Relaxed crystal structures

Pt3GeBi5 (P31m), relaxed in optB86b-vdW:
{"group": "P31m", "cell": {"a": 6.589, "c": 5.987}, "sites": [["Pt", "3c", 0.2589, 0, 0], ["Ge", "1a", 0, 0, 0.31], ["Bi", "2b", "1/3", "2/3", 0.2172], ["Bi", "3c", 0.6212, 0, 0.708]]}

Rb2Pt2Ge (R-3m), relaxed in optB86b-vdW:
{"group": "R-3m", "cell": {"a": 4.39, "c": 31.742}, "sites": [["Rb", "6c", 0, 0, 0.4241], ["Pt", "6c", 0, 0, 0.318], ["Ge", "3a", 0, 0, 0]]}

Rb2Pt2Ge (I4/mmm), relaxed in optB86b-vdW:
{"group": "I4/mmm", "cell": {"a": 4.868, "c": 11.549}, "sites": [["Ge", "2a", 0, 0, 0], ["Pt", "4c", 0, 0.5, 0], ["Rb", "4e", 0, 0, 0.3088]]}

Na2Pt2Ge (P-3m1), relaxed in optB86b-vdW:
{"group": "P-3m1", "cell": {"a": 4.358, "c": 6.046}, "sites": [["Ge", "1a", 0, 0, 0], ["Pt", "2d", "1/3", "2/3", 0.9003], ["Na", "2d", "1/3", "2/3", 0.3728]]}

Rb2Pt2Ge (P-3m1), no spin, relaxed in optB86b-vdW:
{"group": "P-3m1", "cell": {"a": 4.402, "c": 10.457}, "sites": [["Ge", "1a", 0, 0, 0], ["Pt", "2d", "1/3", "2/3", 0.9552], ["Rb", "2d", "1/3", "2/3", 0.2748]]}

Rb2Pt2Ge (R-3m), relaxed in r2SCAN+rVV10:
{"group": "R-3m", "cell": {"a": 4.375, "c": 32.326}, "sites": [["Rb", "6c", 0, 0, 0.4226], ["Pt", "6c", 0, 0, 0.3191], ["Ge", "3a", 0, 0, 0]]}

LiPt2Bi4 (R-3m), relaxed in optB86b-vdW:
{"group": "R-3m", "cell": {"a": 4.471, "c": 30.08}, "sites": [["Li", "3a", 0, 0, 0], ["Pt", "6c", 0, 0, 0.0896], ["Bi", "6c", 0, 0, 0.2051], ["Bi", "6c", 0, 0, 0.3828]]}

Pt3Bi4Te2 (P31m), relaxed in optB86b-vdW:
{"group": "P31m", "cell": {"a": 7.086, "c": 5.493}, "sites": [["Pt", "3c", 0.3403, 0, 0], ["Bi", "1a", 0, 0, 0.2554], ["Bi", "3c", 0.6788, 0, 0.7288], ["Te", "2b", "1/3", "2/3", 0.2444]]}

K2Pt2Ge (P-3m1), relaxed in optB86b-vdW:
{"group": "P-3m1", "cell": {"a": 4.361, "c": 9.877}, "sites": [["Ge", "1a", 0, 0, 0], ["Pt", "2d", "1/3", "2/3", 0.9479], ["K", "2d", "1/3", "2/3", 0.278]]}

K2Pt2Ge (C2/c), no spin, relaxed in optB86b-vdW:
{"group": "C2/c", "cell": {"a": 9.567, "b": 6.786, "c": 7.544, "beta": 97.9}, "sites": [["K", "8f", 0.1404, 0.1229, 0.1213], ["Pt", "8f", 0.1354, 0.3573, 0.5089], ["Ge", "4e", 0, 0.5415, 0.25]]}
